Relaxed structures from a DFT study of the reaction CH3* + H* → CH4(g) (recombinative desorption) at the two atoms of the upper terrace's last dimer (Ge-CH3 and Ge-H) on otherwise clean Si(001)-2×1 with rebonded SB steps

They can include metastable forms and reference structures, such as a clean host or a free molecule. Learned potentials proposed many of the starting structures, and made any amorphous part.

A slab (CGe2H68Si202), relaxed in r2SCAN+rVV10 with the first 128 atoms held:
273
Lattice="15.3748 0 0 0 30.7495 0 0 0 25" pbc="T T F"
H 1.922 0.789 6
H 5.766 0.789 6
H 9.609 0.789 6
H 13.453 0.789 6
H 1.922 3.055 6
H 5.766 3.055 6
H 9.609 3.055 6
H 13.453 3.055 6
H 1.922 4.633 6
H 5.766 4.633 6
H 9.609 4.633 6
H 13.453 4.633 6
H 1.922 6.899 6
H 5.766 6.899 6
H 9.609 6.899 6
H 13.453 6.899 6
H 1.922 8.476 6
H 5.766 8.476 6
H 9.609 8.476 6
H 13.453 8.476 6
H 1.922 10.742 6
H 5.766 10.742 6
H 9.609 10.742 6
H 13.453 10.742 6
H 1.922 12.32 6
H 5.766 12.32 6
H 9.609 12.32 6
H 13.453 12.32 6
H 1.922 14.586 6
H 5.766 14.586 6
H 9.609 14.586 6
H 13.453 14.586 6
H 1.922 16.164 6
H 5.766 16.164 6
H 9.609 16.164 6
H 13.453 16.164 6
H 1.922 18.43 6
H 5.766 18.43 6
H 9.609 18.43 6
H 13.453 18.43 6
H 1.922 20.007 6
H 5.766 20.007 6
H 9.609 20.007 6
H 13.453 20.007 6
H 1.922 22.273 6
H 5.766 22.273 6
H 9.609 22.273 6
H 13.453 22.273 6
H 1.922 23.851 6
H 5.766 23.851 6
H 9.609 23.851 6
H 13.453 23.851 6
H 1.922 26.117 6
H 5.766 26.117 6
H 9.609 26.117 6
H 13.453 26.117 6
H 1.922 27.695 6
H 5.766 27.695 6
H 9.609 27.695 6
H 13.453 27.695 6
H 1.922 29.961 6
H 5.766 29.961 6
H 9.609 29.961 6
H 13.453 29.961 6
Si 1.922 1.922 6.968
Si 5.766 1.922 6.968
Si 9.609 1.922 6.968
Si 13.453 1.922 6.968
Si 1.922 5.766 6.968
Si 5.766 5.766 6.968
Si 9.609 5.766 6.968
Si 13.453 5.766 6.968
Si 1.922 9.609 6.968
Si 5.766 9.609 6.968
Si 9.609 9.609 6.968
Si 13.453 9.609 6.968
Si 1.922 13.453 6.968
Si 5.766 13.453 6.968
Si 9.609 13.453 6.968
Si 13.453 13.453 6.968
Si 1.922 17.297 6.968
Si 5.766 17.297 6.968
Si 9.609 17.297 6.968
Si 13.453 17.297 6.968
Si 1.922 21.14 6.968
Si 5.766 21.14 6.968
Si 9.609 21.14 6.968
Si 13.453 21.14 6.968
Si 1.922 24.984 6.968
Si 5.766 24.984 6.968
Si 9.609 24.984 6.968
Si 13.453 24.984 6.968
Si 1.922 28.828 6.968
Si 5.766 28.828 6.968
Si 9.609 28.828 6.968
Si 13.453 28.828 6.968
Si 0 1.922 8.327
Si 3.844 1.922 8.327
Si 7.687 1.922 8.327
Si 11.531 1.922 8.327
Si 0 5.766 8.327
Si 3.844 5.766 8.327
Si 7.687 5.766 8.327
Si 11.531 5.766 8.327
Si 0 9.609 8.327
Si 3.844 9.609 8.327
Si 7.687 9.609 8.327
Si 11.531 9.609 8.327
Si 0 13.453 8.327
Si 3.844 13.453 8.327
Si 7.687 13.453 8.327
Si 11.531 13.453 8.327
Si 0 17.297 8.327
Si 3.844 17.297 8.327
Si 7.687 17.297 8.327
Si 11.531 17.297 8.327
Si 0 21.14 8.327
Si 3.844 21.14 8.327
Si 7.687 21.14 8.327
Si 11.531 21.14 8.327
Si 0 24.984 8.327
Si 3.844 24.984 8.327
Si 7.687 24.984 8.327
Si 11.531 24.984 8.327
Si 0 28.828 8.327
Si 3.844 28.828 8.327
Si 7.687 28.828 8.327
Si 11.531 28.828 8.327
Si 3.845 3.834 9.615
Si 11.531 3.834 9.616
Si 0.001 3.854 9.615
Si 7.688 3.854 9.614
Si 3.844 11.53 9.618
Si 7.657 11.515 9.63
Si 11.537 11.526 9.612
Si 15.337 11.514 9.616
Si 3.831 26.908 9.617
Si 7.641 26.923 9.618
Si 11.518 26.907 9.618
Si 15.328 26.923 9.619
Si 3.874 15.376 9.669
Si 7.667 15.379 9.666
Si 11.558 15.375 9.672
Si 15.362 15.377 9.674
Si 3.876 19.218 9.71
Si 7.66 19.217 9.72
Si 11.56 19.216 9.714
Si 15.347 19.22 9.714
Si 3.878 23.063 9.671
Si 7.679 23.06 9.673
Si 11.567 23.063 9.671
Si 15.366 23.06 9.675
Si 0.005 7.709 9.781
Si 3.849 7.706 9.799
Si 7.686 7.708 9.78
Si 11.531 7.704 9.796
Si 0.004 30.737 9.793
Si 3.846 30.724 9.783
Si 7.691 30.737 9.793
Si 11.534 30.724 9.783
Si 1.923 3.845 10.939
Si 5.767 3.845 10.94
Si 9.609 3.841 10.939
Si 13.454 3.843 10.939
Si 1.897 11.49 10.881
Si 9.611 11.476 10.889
Si 1.89 26.946 10.886
Si 9.576 26.938 10.888
Si 5.737 11.567 10.98
Si 13.428 11.567 10.968
Si 1.935 15.358 10.962
Si 9.608 15.356 10.954
Si 1.928 19.218 11.011
Si 9.614 19.198 11.025
Si 1.938 23.08 10.964
Si 9.627 23.071 10.962
Si 5.728 26.866 10.97
Si 13.415 26.866 10.971
Si 5.775 15.414 11.076
Si 13.464 15.411 11.078
Si 5.783 23.025 11.078
Si 13.47 23.026 11.081
Si 1.921 7.737 11.229
Si 9.601 7.729 11.225
Si 13.463 7.745 11.225
Si 5.777 7.757 11.237
Si 5.763 19.215 11.186
Si 13.454 19.223 11.18
Si 1.933 30.704 11.228
Si 5.763 30.689 11.226
Si 9.62 30.701 11.228
Si 13.451 30.689 11.227
Si 1.921 13.386 12.197
Si 9.591 13.379 12.166
Si 1.919 25.05 12.202
Si 9.603 25.041 12.204
Si 5.812 13.459 12.349
Si 9.613 17.243 12.327
Si 1.942 17.266 12.314
Si 1.943 21.17 12.312
Si 9.63 21.162 12.314
Si 13.484 13.453 12.353
Si 5.796 24.984 12.355
Si 13.485 24.984 12.359
Si 2.033 2.012 12.458
Si 5.662 2.004 12.455
Si 9.719 2.009 12.459
Si 13.351 2.004 12.456
Si 1.815 5.679 12.457
Si 5.877 5.686 12.457
Si 9.499 5.674 12.457
Si 13.565 5.683 12.456
Si 1.837 9.799 12.533
Si 9.492 9.778 12.538
Si 1.846 28.646 12.536
Si 9.532 28.642 12.538
Si 5.881 9.816 12.577
Si 13.565 9.804 12.55
Si 5.762 17.255 12.565
Si 13.452 17.262 12.552
Si 5.755 21.18 12.556
Si 13.443 21.181 12.563
Si 5.872 28.626 12.55
Si 13.558 28.627 12.552
Si 0.003 2.902 13.192
Si 7.689 2.9 13.192
Si 3.848 4.788 13.186
Si 11.534 4.787 13.185
Si 3.852 10.702 13.345
Si 11.515 10.661 13.303
Si 3.852 27.732 13.344
Si 11.538 27.733 13.345
Si 11.48 13.124 13.531
Si 0.044 12.933 13.609
Si 7.765 13.022 13.587
Si 3.816 13.161 13.556
Si 3.808 25.279 13.571
Si 11.493 25.276 13.569
Si 0.044 25.503 13.614
Si 7.727 25.497 13.614
Si 0.103 17.123 13.801
Si 3.74 17.096 13.834
Si 7.784 17.093 13.822
Si 11.43 17.164 13.82
Si 0.103 21.312 13.799
Si 3.739 21.336 13.836
Si 7.787 21.296 13.793
Si 11.422 21.344 13.84
Si 3.849 2.561 13.907
Si 11.536 2.561 13.906
Si 0.001 5.131 13.911
Si 7.687 5.127 13.912
Si 0.031 10.445 13.993
Si 7.714 10.505 14.001
Si 0.032 27.993 13.98
Si 7.718 27.992 13.983
Si 0.974 14.942 14.41
Si 0.977 23.492 14.406
Si 8.648 23.482 14.409
Si 0.933 19.217 14.549
Si 8.588 19.198 14.577
Si 3.155 19.216 14.796
Si 10.811 19.24 14.825
Si 3.199 15.015 15.021
Ge 8.338 14.967 14.996
Ge 10.847 15.026 14.975
Si 3.198 23.416 15.024
Si 10.873 23.418 15.02
H 11.396 15.004 16.414
H 6.57 15.015 16.822
C 7.66 15.007 16.842
H 8.021 15.901 17.348
H 8.005 14.122 17.374

A slab (Ge2H64Si202), relaxed in r2SCAN+rVV10 with the first 128 atoms held:
268
Lattice="15.3748 0 0 0 30.7495 0 0 0 25" pbc="T T F"
H 1.922 0.789 6
H 5.766 0.789 6
H 9.609 0.789 6
H 13.453 0.789 6
H 1.922 3.055 6
H 5.766 3.055 6
H 9.609 3.055 6
H 13.453 3.055 6
H 1.922 4.633 6
H 5.766 4.633 6
H 9.609 4.633 6
H 13.453 4.633 6
H 1.922 6.899 6
H 5.766 6.899 6
H 9.609 6.899 6
H 13.453 6.899 6
H 1.922 8.476 6
H 5.766 8.476 6
H 9.609 8.476 6
H 13.453 8.476 6
H 1.922 10.742 6
H 5.766 10.742 6
H 9.609 10.742 6
H 13.453 10.742 6
H 1.922 12.32 6
H 5.766 12.32 6
H 9.609 12.32 6
H 13.453 12.32 6
H 1.922 14.586 6
H 5.766 14.586 6
H 9.609 14.586 6
H 13.453 14.586 6
H 1.922 16.164 6
H 5.766 16.164 6
H 9.609 16.164 6
H 13.453 16.164 6
H 1.922 18.43 6
H 5.766 18.43 6
H 9.609 18.43 6
H 13.453 18.43 6
H 1.922 20.007 6
H 5.766 20.007 6
H 9.609 20.007 6
H 13.453 20.007 6
H 1.922 22.273 6
H 5.766 22.273 6
H 9.609 22.273 6
H 13.453 22.273 6
H 1.922 23.851 6
H 5.766 23.851 6
H 9.609 23.851 6
H 13.453 23.851 6
H 1.922 26.117 6
H 5.766 26.117 6
H 9.609 26.117 6
H 13.453 26.117 6
H 1.922 27.695 6
H 5.766 27.695 6
H 9.609 27.695 6
H 13.453 27.695 6
H 1.922 29.961 6
H 5.766 29.961 6
H 9.609 29.961 6
H 13.453 29.961 6
Si 1.922 1.922 6.968
Si 5.766 1.922 6.968
Si 9.609 1.922 6.968
Si 13.453 1.922 6.968
Si 1.922 5.766 6.968
Si 5.766 5.766 6.968
Si 9.609 5.766 6.968
Si 13.453 5.766 6.968
Si 1.922 9.609 6.968
Si 5.766 9.609 6.968
Si 9.609 9.609 6.968
Si 13.453 9.609 6.968
Si 1.922 13.453 6.968
Si 5.766 13.453 6.968
Si 9.609 13.453 6.968
Si 13.453 13.453 6.968
Si 1.922 17.297 6.968
Si 5.766 17.297 6.968
Si 9.609 17.297 6.968
Si 13.453 17.297 6.968
Si 1.922 21.14 6.968
Si 5.766 21.14 6.968
Si 9.609 21.14 6.968
Si 13.453 21.14 6.968
Si 1.922 24.984 6.968
Si 5.766 24.984 6.968
Si 9.609 24.984 6.968
Si 13.453 24.984 6.968
Si 1.922 28.828 6.968
Si 5.766 28.828 6.968
Si 9.609 28.828 6.968
Si 13.453 28.828 6.968
Si 0 1.922 8.327
Si 3.844 1.922 8.327
Si 7.687 1.922 8.327
Si 11.531 1.922 8.327
Si 0 5.766 8.327
Si 3.844 5.766 8.327
Si 7.687 5.766 8.327
Si 11.531 5.766 8.327
Si 0 9.609 8.327
Si 3.844 9.609 8.327
Si 7.687 9.609 8.327
Si 11.531 9.609 8.327
Si 0 13.453 8.327
Si 3.844 13.453 8.327
Si 7.687 13.453 8.327
Si 11.531 13.453 8.327
Si 0 17.297 8.327
Si 3.844 17.297 8.327
Si 7.687 17.297 8.327
Si 11.531 17.297 8.327
Si 0 21.14 8.327
Si 3.844 21.14 8.327
Si 7.687 21.14 8.327
Si 11.531 21.14 8.327
Si 0 24.984 8.327
Si 3.844 24.984 8.327
Si 7.687 24.984 8.327
Si 11.531 24.984 8.327
Si 0 28.828 8.327
Si 3.844 28.828 8.327
Si 7.687 28.828 8.327
Si 11.531 28.828 8.327
Si 3.845 3.834 9.615
Si 11.532 3.834 9.616
Si 0.002 3.854 9.615
Si 7.689 3.854 9.615
Si 3.826 11.528 9.615
Si 7.64 11.518 9.623
Si 11.511 11.534 9.624
Si 15.325 11.512 9.615
Si 3.832 26.907 9.618
Si 7.642 26.922 9.619
Si 11.519 26.907 9.619
Si 15.328 26.922 9.619
Si 3.882 15.375 9.673
Si 7.685 15.376 9.678
Si 11.575 15.372 9.669
Si 15.368 15.375 9.675
Si 3.871 19.22 9.706
Si 7.652 19.217 9.716
Si 11.56 19.218 9.711
Si 15.345 19.22 9.714
Si 3.883 23.061 9.674
Si 7.682 23.06 9.674
Si 11.572 23.064 9.668
Si 15.371 23.061 9.673
Si 0.004 7.709 9.781
Si 3.845 7.704 9.794
Si 7.69 7.709 9.78
Si 11.535 7.705 9.794
Si 0.003 30.736 9.793
Si 3.846 30.724 9.783
Si 7.691 30.736 9.793
Si 11.534 30.723 9.784
Si 1.923 3.843 10.939
Si 5.767 3.843 10.939
Si 9.61 3.845 10.938
Si 13.455 3.843 10.939
Si 1.885 11.49 10.885
Si 9.568 11.521 10.908
Si 1.89 26.945 10.886
Si 9.577 26.932 10.889
Si 5.722 11.568 10.965
Si 13.417 11.57 10.967
Si 1.941 15.356 10.963
Si 9.64 15.367 10.963
Si 1.926 19.219 11.01
Si 9.609 19.209 11.012
Si 1.941 23.079 10.965
Si 9.634 23.072 10.957
Si 5.73 26.863 10.971
Si 13.415 26.865 10.973
Si 5.787 15.417 11.083
Si 13.474 15.408 11.083
Si 5.788 23.02 11.085
Si 13.475 23.029 11.076
Si 1.921 7.734 11.228
Si 5.774 7.748 11.225
Si 9.609 7.74 11.223
Si 13.463 7.749 11.228
Si 5.752 19.221 11.178
Si 13.451 19.219 11.18
Si 1.933 30.702 11.228
Si 5.764 30.686 11.227
Si 9.62 30.698 11.228
Si 13.45 30.685 11.227
Si 1.911 13.385 12.201
Si 9.628 13.418 12.244
Si 1.917 25.05 12.201
Si 9.599 25.036 12.207
Si 5.78 13.452 12.348
Si 1.942 17.267 12.313
Si 9.646 17.263 12.321
Si 1.943 21.169 12.316
Si 9.624 21.166 12.304
Si 13.475 13.446 12.359
Si 5.793 24.98 12.358
Si 13.483 24.982 12.362
Si 2.032 2.009 12.456
Si 5.665 2.002 12.454
Si 9.718 2.009 12.456
Si 13.353 2.002 12.454
Si 1.815 5.677 12.457
Si 5.875 5.685 12.454
Si 9.504 5.681 12.456
Si 13.564 5.684 12.455
Si 1.836 9.791 12.538
Si 5.875 9.81 12.548
Si 9.519 9.799 12.539
Si 1.845 28.645 12.54
Si 9.531 28.637 12.543
Si 13.568 9.81 12.552
Si 5.756 17.268 12.559
Si 13.442 17.26 12.553
Si 5.761 21.172 12.566
Si 13.447 21.185 12.552
Si 5.866 28.623 12.553
Si 13.554 28.624 12.555
Si 0.003 2.901 13.192
Si 7.69 2.901 13.191
Si 3.847 4.787 13.187
Si 11.535 4.789 13.187
Si 3.848 10.695 13.342
Si 11.539 10.711 13.317
Si 3.848 27.73 13.35
Si 11.535 27.728 13.355
Si 0.038 12.935 13.611
Si 7.707 12.932 13.601
Si 11.511 13.137 13.615
Si 3.798 13.153 13.568
Si 3.804 25.274 13.573
Si 11.488 25.27 13.572
Si 0.043 25.505 13.614
Si 7.729 25.461 13.619
Si 0.097 17.123 13.795
Si 3.739 17.104 13.835
Si 7.797 17.218 13.779
Si 7.8 21.219 13.801
Si 0.1 21.318 13.801
Si 3.74 21.337 13.838
Si 11.428 21.369 13.821
Si 3.85 2.558 13.902
Si 11.537 2.56 13.9
Si 0.001 5.129 13.907
Si 7.688 5.131 13.905
Si 11.448 17.047 13.85
Si 0.031 10.446 13.992
Si 7.714 10.447 13.988
Si 0.029 27.995 13.984
Si 7.714 27.97 13.977
Si 0.966 14.946 14.407
Si 8.615 23.427 14.429
Si 0.979 23.495 14.402
Si 0.932 19.219 14.536
Si 10.679 19.201 14.532
Ge 8.602 14.962 14.555
Si 3.153 19.22 14.804
Si 8.458 19.208 14.917
Si 3.191 15.021 15.015
Si 3.199 23.416 15.033
Si 10.846 23.414 15.021
Ge 11.01 14.982 15.323

A slab (Ge2H64Si202), relaxed in r2SCAN+rVV10 with the first 128 atoms held:
268
Lattice="15.3748 0 0 0 30.7495 0 0 0 25" pbc="T T F"
H 1.922 0.789 6
H 5.766 0.789 6
H 9.609 0.789 6
H 13.453 0.789 6
H 1.922 3.055 6
H 5.766 3.055 6
H 9.609 3.055 6
H 13.453 3.055 6
H 1.922 4.633 6
H 5.766 4.633 6
H 9.609 4.633 6
H 13.453 4.633 6
H 1.922 6.899 6
H 5.766 6.899 6
H 9.609 6.899 6
H 13.453 6.899 6
H 1.922 8.476 6
H 5.766 8.476 6
H 9.609 8.476 6
H 13.453 8.476 6
H 1.922 10.742 6
H 5.766 10.742 6
H 9.609 10.742 6
H 13.453 10.742 6
H 1.922 12.32 6
H 5.766 12.32 6
H 9.609 12.32 6
H 13.453 12.32 6
H 1.922 14.586 6
H 5.766 14.586 6
H 9.609 14.586 6
H 13.453 14.586 6
H 1.922 16.164 6
H 5.766 16.164 6
H 9.609 16.164 6
H 13.453 16.164 6
H 1.922 18.43 6
H 5.766 18.43 6
H 9.609 18.43 6
H 13.453 18.43 6
H 1.922 20.007 6
H 5.766 20.007 6
H 9.609 20.007 6
H 13.453 20.007 6
H 1.922 22.273 6
H 5.766 22.273 6
H 9.609 22.273 6
H 13.453 22.273 6
H 1.922 23.851 6
H 5.766 23.851 6
H 9.609 23.851 6
H 13.453 23.851 6
H 1.922 26.117 6
H 5.766 26.117 6
H 9.609 26.117 6
H 13.453 26.117 6
H 1.922 27.695 6
H 5.766 27.695 6
H 9.609 27.695 6
H 13.453 27.695 6
H 1.922 29.961 6
H 5.766 29.961 6
H 9.609 29.961 6
H 13.453 29.961 6
Si 1.922 1.922 6.968
Si 5.766 1.922 6.968
Si 9.609 1.922 6.968
Si 13.453 1.922 6.968
Si 1.922 5.766 6.968
Si 5.766 5.766 6.968
Si 9.609 5.766 6.968
Si 13.453 5.766 6.968
Si 1.922 9.609 6.968
Si 5.766 9.609 6.968
Si 9.609 9.609 6.968
Si 13.453 9.609 6.968
Si 1.922 13.453 6.968
Si 5.766 13.453 6.968
Si 9.609 13.453 6.968
Si 13.453 13.453 6.968
Si 1.922 17.297 6.968
Si 5.766 17.297 6.968
Si 9.609 17.297 6.968
Si 13.453 17.297 6.968
Si 1.922 21.14 6.968
Si 5.766 21.14 6.968
Si 9.609 21.14 6.968
Si 13.453 21.14 6.968
Si 1.922 24.984 6.968
Si 5.766 24.984 6.968
Si 9.609 24.984 6.968
Si 13.453 24.984 6.968
Si 1.922 28.828 6.968
Si 5.766 28.828 6.968
Si 9.609 28.828 6.968
Si 13.453 28.828 6.968
Si 0 1.922 8.327
Si 3.844 1.922 8.327
Si 7.687 1.922 8.327
Si 11.531 1.922 8.327
Si 0 5.766 8.327
Si 3.844 5.766 8.327
Si 7.687 5.766 8.327
Si 11.531 5.766 8.327
Si 0 9.609 8.327
Si 3.844 9.609 8.327
Si 7.687 9.609 8.327
Si 11.531 9.609 8.327
Si 0 13.453 8.327
Si 3.844 13.453 8.327
Si 7.687 13.453 8.327
Si 11.531 13.453 8.327
Si 0 17.297 8.327
Si 3.844 17.297 8.327
Si 7.687 17.297 8.327
Si 11.531 17.297 8.327
Si 0 21.14 8.327
Si 3.844 21.14 8.327
Si 7.687 21.14 8.327
Si 11.531 21.14 8.327
Si 0 24.984 8.327
Si 3.844 24.984 8.327
Si 7.687 24.984 8.327
Si 11.531 24.984 8.327
Si 0 28.828 8.327
Si 3.844 28.828 8.327
Si 7.687 28.828 8.327
Si 11.531 28.828 8.327
Si -0.001 3.834 9.616
Si 7.686 3.834 9.616
Si 3.842 3.854 9.615
Si 11.53 3.854 9.614
Si 0.018 11.528 9.615
Si 3.893 11.512 9.615
Si 7.707 11.534 9.624
Si 11.578 11.518 9.622
Si 0.011 26.907 9.618
Si 3.891 26.922 9.619
Si 7.7 26.907 9.618
Si 11.577 26.922 9.619
Si 3.851 15.375 9.675
Si 7.643 15.372 9.669
Si 11.534 15.376 9.678
Si 15.336 15.375 9.673
Si 3.873 19.22 9.714
Si 7.659 19.218 9.711
Si 11.566 19.217 9.716
Si 15.347 19.219 9.706
Si 3.848 23.061 9.672
Si 7.646 23.064 9.667
Si 11.536 23.059 9.674
Si 15.335 23.061 9.673
Si 3.84 7.709 9.781
Si 7.683 7.705 9.794
Si 11.529 7.709 9.78
Si 15.373 7.704 9.794
Si 3.841 30.736 9.794
Si 7.685 30.723 9.784
Si 11.528 30.736 9.793
Si 15.372 30.724 9.784
Si 1.921 3.843 10.939
Si 5.764 3.843 10.939
Si 9.609 3.845 10.938
Si 13.451 3.843 10.939
Si 1.958 11.489 10.885
Si 9.65 11.521 10.907
Si 1.954 26.945 10.887
Si 9.641 26.932 10.889
Si 5.802 11.57 10.967
Si 13.497 11.569 10.964
Si 1.904 15.357 10.964
Si 9.579 15.367 10.963
Si 1.918 19.219 11.011
Si 9.609 19.209 11.012
Si 1.902 23.079 10.963
Si 9.584 23.072 10.957
Si 5.804 26.864 10.972
Si 13.489 26.862 10.971
Si 5.744 15.408 11.083
Si 13.431 15.417 11.083
Si 5.743 23.028 11.076
Si 13.43 23.019 11.085
Si 1.923 7.735 11.227
Si 5.755 7.75 11.227
Si 9.61 7.741 11.223
Si 13.445 7.749 11.225
Si 5.768 19.218 11.179
Si 13.466 19.221 11.178
Si 1.911 30.701 11.229
Si 5.768 30.685 11.228
Si 9.599 30.697 11.229
Si 13.455 30.686 11.227
Si 1.933 13.385 12.201
Si 9.59 13.418 12.244
Si 1.928 25.049 12.203
Si 9.618 25.036 12.207
Si 13.439 13.452 12.348
Si 1.902 17.267 12.314
Si 9.573 17.263 12.321
Si 1.901 21.17 12.312
Si 9.594 21.166 12.304
Si 5.743 13.446 12.359
Si 5.736 24.982 12.36
Si 13.423 24.979 12.358
Si 1.813 2.009 12.457
Si 5.866 2.002 12.454
Si 9.501 2.009 12.457
Si 13.553 2.002 12.455
Si 2.029 5.678 12.456
Si 5.654 5.685 12.455
Si 9.715 5.682 12.456
Si 13.343 5.686 12.454
Si 2.008 9.791 12.538
Si 9.699 9.799 12.539
Si 13.344 9.81 12.547
Si 2.001 28.642 12.537
Si 9.687 28.636 12.543
Si 5.65 9.81 12.552
Si 5.777 17.26 12.553
Si 13.463 17.268 12.559
Si 5.773 21.182 12.551
Si 13.457 21.171 12.567
Si 5.664 28.622 12.554
Si 13.35 28.622 12.553
Si 3.841 2.903 13.192
Si 11.528 2.903 13.191
Si 7.683 4.793 13.186
Si 15.371 4.792 13.187
Si 7.679 10.71 13.316
Si 15.371 10.696 13.342
Si 15.37 27.729 13.347
Si 7.683 27.727 13.355
Si 3.806 12.935 13.611
Si 11.512 12.932 13.601
Si 7.707 13.137 13.614
Si 0.046 13.153 13.568
Si 0.038 25.274 13.571
Si 7.729 25.269 13.572
Si 3.803 25.503 13.615
Si 11.487 25.461 13.619
Si 0.105 17.106 13.836
Si 3.747 17.125 13.795
Si 11.422 17.217 13.779
Si 11.417 21.22 13.801
Si 0.105 21.33 13.837
Si 3.744 21.31 13.795
Si 7.79 21.369 13.821
Si 7.682 2.565 13.898
Si 15.369 2.564 13.899
Si 3.843 5.132 13.908
Si 11.53 5.133 13.905
Si 7.77 17.047 13.85
Si 3.812 10.446 13.993
Si 11.505 10.447 13.987
Si 3.814 27.995 13.986
Si 11.503 27.969 13.978
Si 2.877 14.946 14.404
Si 10.599 23.428 14.429
Si 2.875 23.491 14.408
Si 2.912 19.217 14.545
Si 8.538 19.201 14.532
Ge 10.617 14.962 14.554
Si 0.691 19.218 14.811
Si 10.76 19.208 14.916
Si 0.653 15.022 15.013
Si 0.651 23.412 15.021
Si 8.369 23.414 15.023
Ge 8.208 14.981 15.321
